Relaxed surfaces of MnVW4Se12 (P-6)

Miller indices refer to the conventional cell with roughly a = 5.7 Å, c = 13.0 Å. A slab's termination, or an adsorbate's site, needn't be the most stable one. Unless it was free, the lattice is the bulk crystal's, which may come from another functional.

A (0001) slab (1 Mn, 12 Se, 1 V and 4 W atoms), relaxed in r2SCAN+rVV10 with the first 6 atoms held:
18
Lattice="5.7358 0 0 -2.8679 4.9673 0 0 0 24.4994" pbc="T T F"
Se -0.928 1.625 10.555
Se 1.924 3.351 10.555
Se -0.997 4.958 10.555
Se 0 0 13.807
Se 2.868 1.656 13.801
Se 0 3.312 13.804
Se -0.927 1.623 7.37
Se 1.925 3.353 7.37
Se -0.999 4.958 7.37
Mn 0 0 8.962
W 2.868 1.656 8.966
V 0 3.312 8.961
W 1.913 0.001 15.466
W 4.779 1.656 15.466
W 1.912 3.311 15.466
Se 0 0 17.126
Se 2.868 1.656 17.126
Se 0 3.312 17.126

A (11-25) slab (6 Mn, 72 Se, 6 V and 24 W atoms, net moment 6 μB), relaxed in r2SCAN+rVV10 with the first 50 atoms held:
108
Lattice="9.9346 0 0 4.9673 19.3587 0 0 0 27.1257" pbc="T T F"
Mn 4.967 10.861 11.493
V 8.279 10.861 11.493
W 11.59 10.861 11.493
Se 4.958 8.405 11.57
Se 8.319 8.366 11.606
Se 11.56 8.354 11.616
W 1.656 0.829 11.813
W 4.968 0.827 11.815
W 8.277 0.828 11.814
Se 1.656 3.362 11.762
Se 4.967 3.358 11.758
Se 8.279 3.361 11.76
Se 3.351 12.63 12.038
Se 6.592 12.619 12.049
Se 9.926 12.67 12.003
Se 6.623 16.236 13.15
Se 9.935 16.24 13.154
Se 13.246 16.238 13.152
V 3.312 8.737 13.419
W 6.623 8.737 13.419
Mn 9.935 8.737 13.419
Se 3.351 6.242 13.532
Se 6.592 6.23 13.543
Se 9.926 6.281 13.497
Se 3.312 1.236 13.687
Se 6.623 1.238 13.689
Se 9.935 1.234 13.684
W 4.968 18.062 13.741
W 8.277 18.062 13.741
W 11.591 18.064 13.739
Se 4.958 10.545 13.929
Se 8.319 10.506 13.965
Se 11.56 10.494 13.976
Se 4.967 14.116 15.081
Se 8.279 14.114 15.079
Se 11.59 14.112 15.077
Mn 4.967 6.613 15.346
V 8.279 6.613 15.346
W 11.59 6.613 15.346
Se 4.958 4.157 15.423
Se 1.625 4.106 15.47
Se 8.319 4.117 15.459
Se 6.623 18.472 15.615
Se 9.935 18.469 15.611
Se 13.246 18.471 15.613
W 6.624 15.939 15.666
W 9.936 15.937 15.668
W 13.245 15.938 15.667
Se 3.351 8.382 15.892
Se 9.926 8.421 15.856
Se 6.625 4.314 6.136
Se 3.498 3.175 7.253
Se 9.755 3.172 7.251
Se 8.25 12.567 7.715
Se 4.967 12.892 7.742
Se 11.491 13.245 7.858
W 5.405 4.596 8.263
W 7.848 4.597 8.257
Se 6.633 6.695 8.746
W 1.657 4.017 8.773
Se 5.058 0.939 9.227
Se 8.189 0.94 9.226
Se 1.656 1.236 9.265
Se 9.934 10.519 9.629
V 3.368 12.972 9.596
W 6.71 13.044 9.555
Mn 9.775 12.95 9.603
Se 11.507 14.742 9.621
Se 3.476 5.471 9.736
Se 9.775 5.468 9.733
Se 3.347 10.494 9.651
Se 6.605 10.517 9.684
W 3.617 2.824 9.873
W 6.622 2.832 9.885
W 9.629 2.825 9.873
Se 4.96 14.818 9.913
Se 8.257 14.822 10.144
Se 4.976 18.364 11.224
Se 8.27 18.363 11.224
Se 11.591 18.343 11.256
Se 6.593 8.387 15.88
Se 6.497 1.868 17.039
Se 3.321 12.004 17.052
W 6.522 4.594 17.22
V 3.351 4.828 17.215
Mn 9.969 4.915 17.161
Se 6.611 12.008 17.222
Se 9.962 12.035 17.301
Se 9.951 1.08 17.506
Se 4.967 16.365 17.549
Se 11.585 16.409 17.531
W 4.904 13.843 17.555
W 8.277 13.88 17.558
W 11.649 13.9 17.588
Se 8.275 16.381 17.557
Se 8.233 6.405 17.826
Se 5.029 6.485 17.842
V 8.629 2.885 17.851
Se 11.601 6.543 17.851
W 1.854 2.901 17.98
Se 3.229 0.911 18.091
Mn 4.784 2.676 18.455
Se 10.069 3.959 19.443
Se 6.596 13.937 19.423
Se 9.948 14.037 19.437
Se 6.789 3.692 19.524
Se 13.223 14.225 19.469
Se 3.306 4.129 19.592

A (10-12) slab (3 Mn, 36 Se, 3 V and 12 W atoms, net moment 3.9 μB), relaxed in r2SCAN+rVV10 with the first 18 atoms held:
54
Lattice="5.7358 0 0 0 16.3657 0 0 0 26.2773" pbc="T T F"
W 4.781 2.153 11.317
Mn 0 10.335 11.318
Se 4.792 8.088 11.636
Se 0 16.192 11.625
Se 2.868 3.47 12.325
Se 1.871 11.595 12.292
W 1.912 1.146 12.635
V 2.868 9.33 12.634
Se 2.868 15.185 12.94
Se 1.94 7.041 13.007
Se 0 2.467 13.643
Se 4.792 10.62 13.569
W 4.778 0.142 13.949
W 0 8.325 13.95
Se 4.739 6.049 14.306
Se 0 14.185 14.259
Se 1.94 9.572 14.941
Se 2.868 1.464 14.96
Se 5.301 5.696 6.722
Se 5.126 13.725 7.036
Se 2.895 2.843 7.594
Se 1.851 10.967 7.616
Mn 2.821 13.199 7.559
W 1.494 4.84 7.792
W 5.073 4.112 8.737
V 0.103 12.319 8.72
Se 0.019 1.767 8.958
Se 4.777 10.081 9.041
Se 2.9 5.538 9.666
Se 1.853 13.724 9.729
W 1.908 3.107 10.043
W 2.826 11.364 9.972
Se 2.88 0.81 10.318
Se 1.867 9.072 10.367
Se 4.777 12.597 10.957
Se 0.025 4.517 11.05
W 1.944 15.5 15.242
Mn 2.869 7.325 15.252
Se 2.917 13.153 15.426
Se 1.903 5.063 15.64
Se 5.731 0.378 16.288
Se 4.75 8.56 16.25
V 5.734 6.286 16.608
W 4.747 14.411 16.616
Se 4.76 3.891 16.883
Se 0.148 12.068 16.873
Se 1.902 7.537 17.536
Se 2.923 15.884 17.563
W 1.857 13.606 17.66
W 3.124 5.282 17.902
Se 3.662 12.707 18.776
Se 4.738 6.652 18.987
Se 0.144 14.723 18.957
Se 1.865 4.115 19.349

A (11-23) slab (5 Mn, 60 Se, 5 V and 20 W atoms, net moment 6.1 μB), relaxed in r2SCAN+rVV10 with the first 35 atoms held:
90
Lattice="9.9346 0 0 4.9673 15.5937 0 0 0 26.4215" pbc="T T F"
Se 3.312 6.809 11.875
Se 6.623 6.811 11.876
Se 9.935 6.807 11.873
Mn 4.967 12.429 12.154
V 8.279 12.429 12.154
W 11.59 12.429 12.154
Se 9.926 14.307 12.201
Se 13.286 14.278 12.246
Se 6.592 14.269 12.259
Se 1.656 2.453 12.432
Se 4.967 2.458 12.435
Se 8.279 2.455 12.433
W 3.31 4.368 12.553
W 6.624 4.369 12.551
W 9.936 4.368 12.553
Se 4.958 10.068 12.836
Se 8.319 10.039 12.88
Se 11.56 10.03 12.893
Se 4.967 5.224 14.265
Se 8.279 5.227 14.266
Se 11.59 5.229 14.268
W 6.623 10.847 14.546
Mn 9.935 10.847 14.546
V 13.246 10.847 14.546
Se 4.958 12.725 14.593
Se 8.319 12.696 14.637
Se 11.56 12.687 14.651
Se 3.312 0.873 14.825
Se 6.623 0.871 14.823
Se 9.935 0.876 14.826
W 1.656 2.787 14.943
W 4.968 2.786 14.945
W 8.277 2.786 14.944
Se 9.926 8.486 15.227
Se 3.351 8.457 15.272
Se 1.783 0.007 5.744
Se 11.588 6.334 6.192
Se 8.297 0.817 6.366
Se 4.817 1.583 6.869
Se 4.785 5.527 7.542
Se 8.462 5.524 7.547
Mn 5.257 15.422 7.533
V 8.304 15.356 7.478
W 6.51 0.179 7.738
Se 8.249 12.987 7.999
Se 4.923 13.162 8.033
Se 11.505 13.399 8.003
Se 11.595 9.304 8.098
W 2.879 7.154 8.167
W 10.365 7.154 8.173
W 6.621 6.724 8.81
Se 4.801 8.364 9.387
Se 8.441 8.364 9.391
W 6.656 13.972 9.719
Se 3.339 0.267 9.834
Se 10.002 0.311 9.833
Mn 9.664 13.824 9.797
V 13.253 14.059 9.776
Se 6.887 0.739 9.931
Se 3.22 3.855 10.008
Se 10.023 3.858 10.008
Se 6.618 4.152 9.972
W 4.661 5.839 10.171
W 8.578 5.837 10.174
W 11.589 5.849 10.184
Se 9.919 11.537 10.477
Se 6.588 11.589 10.522
Se 13.273 11.641 10.466
Se 6.621 8.392 15.199
Se 3.314 3.695 16.645
Se 9.932 3.696 16.643
Se 6.623 3.697 16.663
Mn 5.03 9.468 16.651
V 8.213 9.347 16.787
W 11.617 9.294 16.895
Se 9.923 11.115 17.082
Se 13.266 11.141 17.118
Se 6.639 11.193 17.074
W 3.251 1.267 17.298
W 6.623 1.275 17.284
W 9.996 1.271 17.3
Se 6.626 14.924 17.251
Se 9.915 14.995 17.465
Se 13.267 14.995 17.461
Se 5.343 8.013 18.567
Se 7.705 7.977 18.608
Se 11.595 7.95 18.699
Se 1.655 2.081 19.049
Se 4.946 1.85 19.07
Se 8.299 1.847 19.07

A (11-23) slab (5 Mn, 60 Se, 5 V and 20 W atoms, net moment 7.3 μB), relaxed in r2SCAN+rVV10 with the first 35 atoms held:
90
Lattice="9.9346 0 0 4.9673 15.5937 0 0 0 26.4215" pbc="T T F"
Se 3.312 6.809 11.875
Se 6.623 6.811 11.876
Se 9.935 6.807 11.873
Mn 4.967 12.429 12.154
V 8.279 12.429 12.154
W 11.59 12.429 12.154
Se 9.926 14.307 12.201
Se 13.286 14.278 12.246
Se 6.592 14.269 12.259
Se 1.656 2.453 12.432
Se 4.967 2.458 12.435
Se 8.279 2.455 12.433
W 3.31 4.368 12.553
W 6.624 4.369 12.551
W 9.936 4.368 12.553
Se 4.958 10.068 12.836
Se 8.319 10.039 12.88
Se 11.56 10.03 12.893
Se 4.967 5.224 14.265
Se 8.279 5.227 14.266
Se 11.59 5.229 14.268
W 6.623 10.847 14.546
Mn 9.935 10.847 14.546
V 13.246 10.847 14.546
Se 4.958 12.725 14.593
Se 8.319 12.696 14.637
Se 11.56 12.687 14.651
Se 3.312 0.873 14.825
Se 6.623 0.871 14.823
Se 9.935 0.876 14.826
W 1.656 2.787 14.943
W 4.968 2.786 14.945
W 8.277 2.786 14.944
Se 9.926 8.486 15.227
Se 3.351 8.457 15.272
Se 6.8 15.575 5.707
Se 11.589 6.334 6.192
Se 8.343 0.935 6.345
Se 4.829 1.546 6.867
Se 4.784 5.526 7.541
Se 8.463 5.524 7.546
V 8.257 15.333 7.454
Mn 5.243 15.419 7.529
W 6.588 0.223 7.695
Se 8.249 12.987 7.994
Se 4.922 13.087 8.05
Se 11.538 13.44 7.969
Se 11.596 9.3 8.095
W 2.882 7.153 8.165
W 10.364 7.152 8.173
W 6.621 6.723 8.811
Se 4.8 8.365 9.386
Se 8.442 8.363 9.39
W 6.646 13.962 9.718
Se 3.352 0.262 9.793
Mn 9.693 13.792 9.814
V 13.281 14.065 9.767
Se 0.107 0.328 9.869
Se 6.929 0.758 9.906
Se 3.22 3.853 10.008
Se 10.023 3.857 10.009
Se 6.618 4.153 9.972
W 4.66 5.838 10.171
W 8.579 5.837 10.174
W 11.588 5.848 10.184
Se 9.927 11.515 10.473
Se 6.589 11.583 10.53
Se 13.27 11.646 10.473
Se 6.623 8.393 15.201
Se 3.315 3.702 16.64
Se 9.933 3.69 16.649
Se 6.624 3.697 16.662
Mn 5.032 9.463 16.655
V 8.222 9.348 16.79
W 11.608 9.295 16.895
Se 9.924 11.122 17.082
Se 13.265 11.136 17.118
Se 6.637 11.192 17.073
W 3.254 1.281 17.302
W 6.624 1.275 17.284
W 9.994 1.259 17.296
Se 6.621 14.927 17.259
Se 13.263 14.986 17.447
Se 9.914 15.002 17.473
Se 5.34 8.009 18.569
Se 7.7 7.973 18.611
Se 11.576 7.949 18.699
Se 1.664 2.076 19.049
Se 8.301 1.833 19.071
Se 4.95 1.87 19.068
